Relaxed structures from a DFT study of the Σ53 (950)[001] symmetric tilt grain boundary in bcc Mo

They can include metastable forms and reference structures, such as a clean host or a free molecule. Learned potentials proposed many of the starting structures, and made any amorphous part.

One form of the boundary (Mo84), relaxed in r2SCAN:
84
Lattice="3.1508 0 0 -1.5754 16.2196 0 0 0 26.2031" pbc="T T T"
Mo 1.11 6.566 0.009
Mo -0.547 15.785 0.259
Mo -0.455 8.721 0.568
Mo 2.611 1.67 0.911
Mo 1.077 10.858 1.129
Mo 1.075 3.821 1.555
Mo -0.537 13.045 1.683
Mo -0.397 5.927 2.185
Mo 1.051 15.183 2.375
Mo 1.21 8.142 2.667
Mo 0.951 1.021 3.157
Mo -0.541 10.272 3.315
Mo 2.548 3.166 3.603
Mo 0.973 12.441 3.69
Mo -0.412 14.729 4.54
Mo 1.459 5.4 4.56
Mo -0.154 7.611 4.692
Mo 0.645 2.958 5.748
Mo -0.818 12.263 5.715
Mo 0.739 10.012 5.831
Mo 2.263 0.768 6.05
Mo 1.861 7.795 6.819
Mo -1.101 14.88 6.96
Mo 0.328 5.646 7.158
Mo 0.587 12.696 7.731
Mo 2.085 3.521 7.806
Mo 2.115 10.515 8.2
Mo 0.543 1.36 8.383
Mo 0.432 8.426 8.837
Mo 0.53 15.478 9.056
Mo 2.013 6.235 9.389
Mo -1.04 13.304 9.772
Mo 0.477 4.117 9.94
Mo 0.5 11.154 10.372
Mo 2.089 1.974 10.555
Mo 2.047 9.024 10.961
Mo -1.046 16.063 11.206
Mo 0.464 6.877 11.521
Mo 0.526 13.927 11.881
Mo 2.063 4.735 12.104
Mo -1.083 11.78 12.508
Mo 0.515 2.584 12.688
Mo 0.465 9.653 13.111
Mo 2.122 0.434 13.36
Mo 2.031 7.499 13.669
Mo -1.036 14.55 14.013
Mo 0.498 5.362 14.231
Mo 0.5 12.399 14.656
Mo 2.112 3.174 14.784
Mo 1.972 10.292 15.287
Mo 0.524 1.037 15.477
Mo 0.366 8.078 15.769
Mo 0.624 15.199 16.259
Mo 2.116 5.948 16.416
Mo -0.972 13.054 16.705
Mo 0.602 3.779 16.791
Mo 1.987 1.491 17.641
Mo 0.116 10.819 17.662
Mo 1.73 8.609 17.793
Mo 2.393 3.956 18.816
Mo 0.93 13.261 18.85
Mo 0.837 6.208 18.933
Mo -0.687 15.452 19.152
Mo -0.286 8.424 19.921
Mo 2.676 1.34 20.062
Mo 1.247 10.574 20.259
Mo 0.988 3.524 20.832
Mo -0.51 12.699 20.908
Mo -0.539 5.705 21.301
Mo 1.032 14.859 21.484
Mo 1.144 7.794 21.938
Mo 1.045 0.741 22.158
Mo -0.438 9.984 22.491
Mo 2.616 2.915 22.874
Mo 1.098 12.103 23.042
Mo 1.075 5.066 23.474
Mo -0.513 14.245 23.657
Mo -0.472 7.195 24.063
Mo 2.622 0.157 24.307
Mo 1.112 9.343 24.622
Mo 1.049 2.293 24.982
Mo -0.488 11.485 25.206
Mo 2.658 4.439 25.609
Mo 1.061 13.635 25.789

One form of the boundary (Mo88), relaxed in r2SCAN:
88
Lattice="3.1508 0 0 -1.5754 16.2196 0 0 0 27.454" pbc="T T T"
Mo 1.472 13.929 0.055
Mo 1.483 6.9 0.469
Mo -0.108 16.084 0.731
Mo -0.094 9.021 0.998
Mo -0.103 2.015 1.384
Mo 1.48 11.172 1.534
Mo 1.483 4.156 2.062
Mo -0.095 13.342 2.182
Mo -0.088 6.263 2.66
Mo 1.482 15.47 2.852
Mo 1.491 8.362 3.159
Mo 1.462 1.394 3.498
Mo -0.097 10.582 3.61
Mo -0.146 3.551 4.193
Mo 1.447 12.745 4.247
Mo 1.512 5.647 4.966
Mo -0.056 14.822 5.073
Mo -0.05 7.74 5.368
Mo 3.057 0.776 5.533
Mo 1.497 10.024 5.591
Mo -0.24 12.347 6.347
Mo 1.278 3.074 6.355
Mo 1.597 0.577 7.577
Mo 1.59 7.589 7.62
Mo 0.008 9.893 7.552
Mo 0.019 5.377 7.874
Mo 1.611 14.558 7.857
Mo 1.787 3.237 8.831
Mo 0.184 12.464 8.782
Mo 1.655 10.25 9.519
Mo 0.107 1.054 9.607
Mo 0.067 8.004 9.855
Mo 0.098 15.131 10.176
Mo 1.662 5.928 10.292
Mo 1.691 13.025 10.856
Mo 0.117 3.835 10.955
Mo 0.092 10.843 11.532
Mo 1.686 1.673 11.676
Mo 1.661 8.655 12.037
Mo -1.469 15.747 12.324
Mo 0.091 6.55 12.547
Mo 0.102 13.607 12.984
Mo 1.674 4.438 13.121
Mo 1.673 11.454 13.626
Mo 0.103 2.29 13.782
Mo 0.092 9.319 14.196
Mo 1.684 0.136 14.458
Mo 1.669 7.198 14.725
Mo 1.678 14.204 15.111
Mo 0.095 5.047 15.261
Mo 0.092 12.064 15.789
Mo 1.671 2.878 15.909
Mo 1.663 9.956 16.387
Mo 0.094 0.75 16.579
Mo 0.084 7.857 16.886
Mo 0.113 14.825 17.225
Mo 1.673 5.638 17.338
Mo 1.722 12.669 17.92
Mo 0.128 3.474 17.974
Mo 0.064 10.572 18.693
Mo 1.632 1.397 18.8
Mo 1.625 8.48 19.095
Mo 0.078 6.195 19.318
Mo -1.481 15.444 19.26
Mo 1.815 3.873 20.074
Mo 0.298 13.145 20.082
Mo 1.567 6.327 21.279
Mo -0.015 8.631 21.347
Mo -0.021 15.642 21.305
Mo -0.036 1.662 21.584
Mo 1.556 10.843 21.601
Mo 1.391 3.755 22.509
Mo -0.212 12.982 22.558
Mo -0.079 5.969 23.246
Mo 1.469 15.165 23.334
Mo 1.508 8.215 23.582
Mo 1.477 1.089 23.903
Mo -0.087 10.291 24.019
Mo -0.116 3.194 24.583
Mo 1.458 12.384 24.682
Mo 1.484 5.376 25.259
Mo -0.11 14.547 25.403
Mo -0.085 7.565 25.764
Mo 3.044 0.473 26.051
Mo 1.484 9.67 26.274
Mo 1.473 2.613 26.711
Mo -0.099 11.782 26.848
Mo -0.097 4.766 27.353

One form of the boundary (Mo86), relaxed in r2SCAN:
86
Lattice="3.1508 0 0 -1.5754 16.2196 0 0 0 26.8476" pbc="T T T"
Mo 0.883 1.92 0.283
Mo -0.683 11.186 0.619
Mo 2.455 4.024 0.838
Mo 0.897 13.324 1.226
Mo 0.884 6.224 1.38
Mo -0.675 15.464 1.903
Mo -0.666 8.432 2.085
Mo 2.455 1.322 2.561
Mo 0.883 10.546 2.766
Mo 0.863 3.382 3.016
Mo -0.687 12.707 3.302
Mo 2.449 5.626 3.376
Mo 0.981 7.849 4.129
Mo 0.998 14.882 4.059
Mo 0.818 0.769 4.983
Mo -0.762 9.982 5.082
Mo 2.383 2.969 5.27
Mo 0.802 5.257 5.342
Mo 0.802 12.234 5.325
Mo 0.549 7.721 6.539
Mo 0.473 14.74 6.546
Mo 2.286 5.405 7.308
Mo -0.89 12.445 7.357
Mo 0.739 3.127 7.548
Mo 0.723 10.26 7.805
Mo 2.3 1.047 7.966
Mo 2.227 8.165 8.606
Mo -0.929 15.197 8.736
Mo 0.689 5.974 9.28
Mo 0.672 13.063 9.395
Mo 2.276 3.748 9.766
Mo -0.886 10.912 10.003
Mo 0.697 1.661 10.295
Mo 0.69 8.77 10.657
Mo 0.698 15.795 10.898
Mo 2.264 6.576 11.325
Mo -0.891 13.685 11.528
Mo 0.687 4.394 11.915
Mo 0.686 11.55 12.121
Mo 2.266 2.265 12.506
Mo -0.89 9.375 12.752
Mo 0.685 0.17 13.118
Mo 0.685 7.188 13.411
Mo 0.692 14.299 13.707
Mo 2.259 5.034 14.043
Mo -0.88 12.195 14.262
Mo 0.679 2.896 14.65
Mo 0.692 9.995 14.804
Mo 2.25 0.756 15.327
Mo 2.241 7.788 15.509
Mo -0.879 14.898 15.985
Mo 0.693 5.674 16.189
Mo 0.713 12.837 16.44
Mo 2.262 3.513 16.726
Mo -0.873 10.594 16.8
Mo 0.577 1.337 17.483
Mo 0.594 8.371 17.553
Mo 0.757 15.451 18.407
Mo 2.337 6.237 18.506
Mo 0.773 3.986 18.749
Mo -0.808 13.251 18.694
Mo 0.773 10.962 18.766
Mo 1.102 1.479 19.969
Mo 1.026 8.499 19.963
Mo -0.71 10.815 20.732
Mo 2.465 3.775 20.781
Mo 0.836 13.092 20.972
Mo 0.852 5.96 21.228
Mo -0.724 15.173 21.389
Mo -0.652 8.055 22.03
Mo 2.504 1.023 22.16
Mo 0.886 10.246 22.704
Mo 0.903 3.156 22.819
Mo -0.701 12.472 23.189
Mo 2.462 5.308 23.426
Mo 0.878 14.558 23.719
Mo 0.886 7.449 24.081
Mo 0.878 0.425 24.322
Mo -0.688 9.644 24.748
Mo 2.467 2.535 24.952
Mo 0.888 11.826 25.339
Mo 0.889 4.669 25.545
Mo -0.69 13.955 25.93
Mo 2.466 6.844 26.176
Mo 0.89 16.049 26.542
Mo 0.89 9.031 26.835

One form of the boundary (Mo170), relaxed in r2SCAN:
170
Lattice="6.3016 0 0 1.5754 16.2196 0 0 0 26.5551" pbc="T T T"
Mo 2.006 10.291 0.078
Mo 5.162 10.293 0.084
Mo 2.003 3.205 0.318
Mo 5.153 3.208 0.317
Mo 3.59 12.431 0.717
Mo 6.742 12.437 0.714
Mo 3.575 5.354 0.907
Mo 6.724 5.361 0.911
Mo 5.172 14.548 1.307
Mo 2.019 14.551 1.309
Mo 5.154 7.515 1.542
Mo 2.01 7.521 1.567
Mo 2.006 0.464 1.894
Mo 5.158 0.468 1.897
Mo 3.573 9.659 2.206
Mo 6.752 9.661 2.182
Mo 0.39 2.57 2.454
Mo 3.542 2.582 2.458
Mo 2.005 11.837 2.868
Mo 5.16 11.843 2.863
Mo 1.949 4.765 2.999
Mo 5.101 4.783 3.003
Mo 3.661 13.915 3.522
Mo 6.814 13.922 3.523
Mo 3.616 6.884 3.666
Mo 6.804 6.883 3.719
Mo 2.09 16.083 3.992
Mo 5.238 16.081 3.995
Mo 5.279 9.04 4.189
Mo 1.968 9.033 4.36
Mo 1.844 2.006 4.721
Mo 4.982 2.009 4.724
Mo 3.481 11.203 4.918
Mo 6.651 11.204 4.926
Mo 6.522 4.132 5.005
Mo 3.374 4.174 5.002
Mo 5.529 6.386 5.987
Mo 2.338 13.438 5.986
Mo 5.484 13.44 6.04
Mo 3.928 8.508 6.077
Mo 3.917 15.619 6.077
Mo 7.066 15.649 6.074
Mo 2.339 6.383 6.163
Mo 1.372 4.109 7.137
Mo 4.517 4.149 7.138
Mo 1.236 11.17 7.24
Mo 4.402 11.179 7.231
Mo 2.925 1.97 7.384
Mo 6.058 1.975 7.397
Mo 5.905 9.001 7.797
Mo 2.595 9.005 7.98
Mo 2.617 16.028 8.165
Mo 5.772 16.03 8.173
Mo 1.069 6.85 8.437
Mo 4.259 6.854 8.483
Mo 4.206 13.87 8.62
Mo 7.355 13.879 8.62
Mo 2.784 4.744 9.142
Mo 5.934 4.725 9.147
Mo 2.718 11.806 9.298
Mo 5.872 11.799 9.29
Mo 1.192 2.528 9.679
Mo 4.339 2.542 9.678
Mo 4.307 9.622 9.95
Mo 1.125 9.623 9.977
Mo 2.714 0.431 10.249
Mo 5.866 0.432 10.253
Mo 2.723 7.472 10.613
Mo 5.867 7.48 10.586
Mo 2.7 14.51 10.842
Mo 5.852 14.51 10.844
Mo 1.156 5.319 11.237
Mo 4.304 5.314 11.241
Mo 4.283 12.393 11.432
Mo 7.432 12.399 11.436
Mo 2.725 3.171 11.828
Mo 5.874 3.165 11.828
Mo 2.715 10.251 12.07
Mo 5.871 10.25 12.077
Mo 1.143 1.042 12.433
Mo 4.295 1.044 12.429
Mo 1.138 8.088 12.716
Mo 4.297 8.089 12.716
Mo 4.294 15.139 12.993
Mo 7.443 15.143 12.991
Mo 2.715 5.927 13.362
Mo 5.871 5.928 13.355
Mo 2.724 13.011 13.595
Mo 5.873 13.015 13.596
Mo 1.135 3.782 13.991
Mo 4.287 3.789 13.995
Mo 1.153 10.858 14.188
Mo 4.302 10.865 14.184
Mo 2.705 1.672 14.585
Mo 5.858 1.669 14.587
Mo 2.723 8.705 14.82
Mo 5.867 8.699 14.845
Mo 2.719 15.751 15.175
Mo 5.87 15.756 15.172
Mo 1.125 6.558 15.459
Mo 4.304 6.561 15.484
Mo 4.335 13.638 15.736
Mo 7.487 13.65 15.732
Mo 2.717 4.377 16.14
Mo 5.872 4.382 16.145
Mo 2.776 11.437 16.28
Mo 5.928 11.454 16.277
Mo 1.063 2.297 16.8
Mo 4.216 2.305 16.8
Mo 4.261 9.335 16.943
Mo 1.073 9.336 16.996
Mo 2.639 0.138 17.272
Mo 5.786 0.137 17.269
Mo 2.598 7.179 17.466
Mo 5.909 7.187 17.637
Mo 2.895 14.21 18.002
Mo 6.033 14.213 17.999
Mo 1.226 5.016 18.203
Mo 4.396 5.016 18.196
Mo 4.503 12.045 18.28
Mo 1.355 12.088 18.283
Mo 2.393 2.78 19.318
Mo 5.539 2.782 19.264
Mo 2.348 9.834 19.265
Mo 0.811 0.571 19.352
Mo 3.96 0.601 19.355
Mo 3.949 7.712 19.355
Mo 5.538 9.836 19.44
Mo 3.36 12.07 20.416
Mo 6.504 12.11 20.415
Mo 3.475 5.04 20.509
Mo 6.641 5.049 20.517
Mo 1.819 14.245 20.674
Mo 4.952 14.25 20.661
Mo 1.971 7.219 21.075
Mo 5.282 7.214 21.257
Mo 5.26 0.192 21.443
Mo 2.104 0.19 21.451
Mo 6.808 9.37 21.715
Mo 3.618 9.365 21.761
Mo 0.522 2.34 21.898
Mo 3.671 2.35 21.898
Mo 1.943 11.494 22.425
Mo 5.093 11.476 22.42
Mo 2.005 4.42 22.567
Mo 5.159 4.414 22.575
Mo 3.538 13.677 22.955
Mo 6.685 13.692 22.956
Mo 3.57 6.598 23.227
Mo 6.752 6.597 23.255
Mo 2.011 15.788 23.531
Mo 5.163 15.789 23.527
Mo 2.01 8.74 23.864
Mo 5.153 8.748 23.89
Mo 2.025 1.71 24.121
Mo 5.177 1.709 24.119
Mo 3.573 10.905 24.519
Mo 6.721 10.901 24.515
Mo 0.445 3.82 24.714
Mo 3.594 3.827 24.71
Mo 5.152 13.048 25.105
Mo 2.003 13.054 25.106
Mo 5.162 5.969 25.348
Mo 2.006 5.969 25.354
Mo 3.582 15.176 25.707
Mo 6.734 15.177 25.71
Mo 3.58 8.13 25.993
Mo 6.739 8.132 25.994
Mo 0.434 1.077 26.269
Mo 3.583 1.08 26.271

One form of the boundary (Mo86), relaxed in r2SCAN:
86
Lattice="3.1508 0 0 -1.5754 16.2196 0 0 0 26.8474" pbc="T T T"
Mo 0.685 9.375 0.053
Mo 0.69 2.265 0.299
Mo -0.89 11.55 0.684
Mo 2.262 4.394 0.89
Mo 0.683 13.685 1.277
Mo 0.688 6.576 1.48
Mo -0.878 15.795 1.907
Mo 2.265 8.77 2.148
Mo 2.272 1.661 2.509
Mo 0.689 10.912 2.802
Mo 0.701 3.748 3.039
Mo -0.904 13.063 3.41
Mo 2.264 5.974 3.525
Mo 0.646 15.197 4.069
Mo 0.652 8.165 4.199
Mo 0.724 1.047 4.839
Mo -0.852 10.26 5
Mo 2.314 3.127 5.257
Mo 0.686 12.445 5.448
Mo 0.71 5.405 5.497
Mo 2.124 7.721 6.266
Mo -1.103 14.741 6.259
Mo 0.808 2.969 7.535
Mo 2.378 5.258 7.463
Mo -0.773 12.234 7.479
Mo 0.814 9.983 7.722
Mo 2.394 0.769 7.822
Mo -0.594 7.849 8.676
Mo -0.577 14.883 8.746
Mo 0.874 5.626 9.429
Mo 0.889 12.707 9.502
Mo 2.438 3.383 9.789
Mo -0.692 10.546 10.039
Mo 0.88 1.323 10.244
Mo 0.91 8.432 10.72
Mo 0.901 15.464 10.902
Mo 2.46 6.225 11.425
Mo -0.678 13.324 11.579
Mo 0.88 4.025 11.967
Mo 0.892 11.187 12.185
Mo 2.459 1.921 12.522
Mo -0.685 9.032 12.817
Mo -0.684 16.05 13.11
Mo 0.891 6.845 13.476
Mo 0.885 13.955 13.723
Mo 2.465 4.67 14.108
Mo -0.687 11.826 14.313
Mo 0.892 2.535 14.7
Mo 0.888 9.644 14.904
Mo 2.454 0.425 15.331
Mo -0.689 7.449 15.571
Mo -0.697 14.558 15.933
Mo 0.887 5.308 16.226
Mo 0.875 12.472 16.463
Mo 2.479 3.156 16.834
Mo -0.689 10.246 16.949
Mo 0.93 1.022 17.493
Mo 0.924 8.055 17.623
Mo 0.852 15.173 18.262
Mo 2.428 5.959 18.424
Mo -0.739 13.092 18.68
Mo 0.89 3.775 18.871
Mo 0.865 10.815 18.92
Mo 2.678 1.479 19.683
Mo -0.549 8.499 19.69
Mo 2.349 3.986 20.903
Mo -0.802 10.962 20.887
Mo 0.767 13.25 20.959
Mo 0.762 6.237 21.146
Mo -0.819 15.45 21.246
Mo 2.169 8.37 22.099
Mo 2.152 1.337 22.17
Mo 0.686 3.513 22.926
Mo 0.702 10.593 22.853
Mo -0.863 12.837 23.212
Mo 2.268 5.673 23.463
Mo 0.695 14.897 23.668
Mo 0.665 7.787 24.143
Mo 0.674 0.755 24.326
Mo -0.884 9.995 24.849
Mo 2.254 2.895 25.002
Mo 0.695 12.195 25.39
Mo 0.683 5.033 25.609
Mo -0.884 14.299 25.945
Mo 2.26 7.188 26.241
Mo 2.26 0.17 26.534

The cleaved cell (Mo84), relaxed in r2SCAN:
84
Lattice="3.1508 0 0 -1.5754 16.2196 0 0 0 39.2031" pbc="T T F"
Mo 0.458 7.057 6.691
Mo 2.039 5.109 7.2
Mo -1.117 12.018 7.592
Mo 0.467 2.935 7.813
Mo 0.46 10.054 8.047
Mo 2.043 0.822 8.406
Mo 2.036 7.845 8.58
Mo -1.11 14.872 8.964
Mo 0.462 5.679 9.283
Mo 0.465 12.747 9.518
Mo 2.044 3.523 9.852
Mo 2.037 10.565 10.171
Mo 0.472 1.37 10.468
Mo 0.459 8.44 10.755
Mo 0.473 15.455 11.061
Mo 2.042 6.3 11.389
Mo -1.106 13.319 11.701
Mo 0.473 4.147 11.998
Mo 0.459 11.202 12.31
Mo 2.055 1.991 12.605
Mo 2.033 9.07 12.916
Mo -1.089 16.071 13.227
Mo 0.454 6.936 13.508
Mo 0.476 13.945 13.855
Mo 2.05 4.776 14.119
Mo -1.116 11.812 14.468
Mo 0.5 2.605 14.723
Mo 0.444 9.7 15.073
Mo 2.094 0.449 15.382
Mo 2.02 7.545 15.641
Mo -1.063 14.564 16.01
Mo 0.489 5.405 16.228
Mo 0.472 12.429 16.628
Mo 2.095 3.202 16.795
Mo 1.948 10.324 17.255
Mo 0.511 1.053 17.492
Mo 0.347 8.127 17.744
Mo 0.604 15.207 18.264
Mo 2.106 5.989 18.404
Mo -0.988 13.071 18.692
Mo 0.595 3.814 18.786
Mo 1.99 1.518 19.641
Mo 0.094 10.834 19.644
Mo 1.706 8.627 19.775
Mo 2.388 3.976 20.808
Mo 0.931 13.26 20.842
Mo 0.844 6.215 20.948
Mo -0.687 15.453 21.118
Mo -0.297 8.435 21.903
Mo 2.68 1.353 22.05
Mo 1.239 10.58 22.252
Mo 0.998 3.544 22.833
Mo -0.506 12.701 22.893
Mo -0.537 5.72 23.295
Mo 1.038 14.864 23.469
Mo 1.14 7.813 23.925
Mo 1.062 0.743 24.127
Mo -0.432 9.994 24.484
Mo 2.629 2.917 24.854
Mo 1.111 12.112 25.032
Mo 1.081 5.09 25.467
Mo -0.492 14.244 25.638
Mo -0.474 7.218 26.054
Mo 2.645 0.147 26.28
Mo 1.108 9.36 26.626
Mo 1.069 2.29 26.935
Mo -0.471 11.491 27.203
Mo 2.658 4.439 27.578
Mo 1.097 13.62 27.786
Mo 1.101 6.588 28.215
Mo -0.489 15.749 28.436
Mo -0.469 8.726 28.78
Mo 2.66 1.659 29.054
Mo 1.1 10.87 29.372
Mo 1.088 3.851 29.735
Mo -0.482 13.012 29.917
Mo -0.488 6.002 30.302
Mo 1.092 15.163 30.61
Mo 1.101 8.172 30.841
Mo 1.088 1.14 31.167
Mo -0.48 10.292 31.42
Mo 2.665 3.102 31.643
Mo 1.1 12.452 32.023
Mo -0.48 14.394 32.512

The cleaved cell (Mo84), relaxed in r2SCAN:
84
Lattice="3.1508 0 0 -1.5754 16.2196 0 0 0 39.2031" pbc="T T F"
Mo -1.071 11.957 6.993
Mo 0.513 2.758 7.264
Mo 0.504 10.001 7.47
Mo 2.09 0.794 7.764
Mo 2.08 7.835 8.075
Mo -1.065 14.863 8.345
Mo 0.508 5.731 8.615
Mo 0.507 12.72 8.895
Mo 2.089 3.519 9.147
Mo 2.08 10.542 9.569
Mo 0.516 1.347 9.862
Mo 0.499 8.416 10.135
Mo 0.515 15.428 10.433
Mo 2.082 6.259 10.707
Mo -1.063 13.292 11.08
Mo 0.517 4.129 11.318
Mo 0.498 11.181 11.694
Mo 2.097 1.973 11.963
Mo 2.073 9.034 12.293
Mo -1.049 16.046 12.602
Mo 0.497 6.906 12.86
Mo 0.514 13.928 13.23
Mo 2.087 4.76 13.457
Mo -1.08 11.794 13.85
Mo 0.537 2.596 14.073
Mo 0.482 9.677 14.444
Mo 2.13 0.437 14.743
Mo 2.055 7.518 15.007
Mo -1.028 14.552 15.383
Mo 0.524 5.388 15.584
Mo 0.505 12.409 16.003
Mo 2.127 3.193 16.143
Mo 1.977 10.301 16.63
Mo 0.542 1.045 16.852
Mo 0.385 8.105 17.106
Mo 0.632 15.197 17.631
Mo 2.138 5.97 17.761
Mo 0.621 3.804 18.142
Mo -0.965 13.059 18.061
Mo 2.013 1.507 19
Mo 0.119 10.822 19.005
Mo 1.733 8.612 19.144
Mo 2.407 3.964 20.163
Mo 0.948 13.25 20.21
Mo 0.851 6.217 20.296
Mo -0.677 15.447 20.481
Mo -0.277 8.442 21.27
Mo 2.69 1.34 21.415
Mo 1.257 10.586 21.622
Mo 1.007 3.534 22.176
Mo -0.492 12.713 22.268
Mo -0.535 5.721 22.646
Mo 1.047 14.862 22.843
Mo 1.15 7.826 23.295
Mo 1.067 0.741 23.491
Mo -0.419 10.008 23.85
Mo 2.635 2.915 24.204
Mo 1.121 12.119 24.414
Mo 1.084 5.09 24.801
Mo -0.483 14.25 25.014
Mo -0.465 7.229 25.401
Mo 2.653 0.156 25.657
Mo 1.115 9.386 26.003
Mo 1.076 2.294 26.298
Mo -0.465 11.504 26.583
Mo 2.664 4.445 26.91
Mo 1.102 13.628 27.176
Mo 1.099 6.614 27.528
Mo -0.486 15.762 27.813
Mo -0.467 8.738 28.14
Mo 2.666 1.666 28.448
Mo 1.103 10.878 28.77
Mo 1.091 3.831 29.045
Mo -0.481 13.013 29.306
Mo -0.478 5.969 29.634
Mo 1.096 15.167 29.998
Mo 1.103 8.156 30.32
Mo 1.093 1.137 30.538
Mo -0.471 10.322 30.849
Mo 2.67 3.253 31.09
Mo 1.101 12.467 31.427
Mo 1.097 5.418 31.724
Mo -0.478 14.43 31.899
Mo -0.476 7.374 32.21
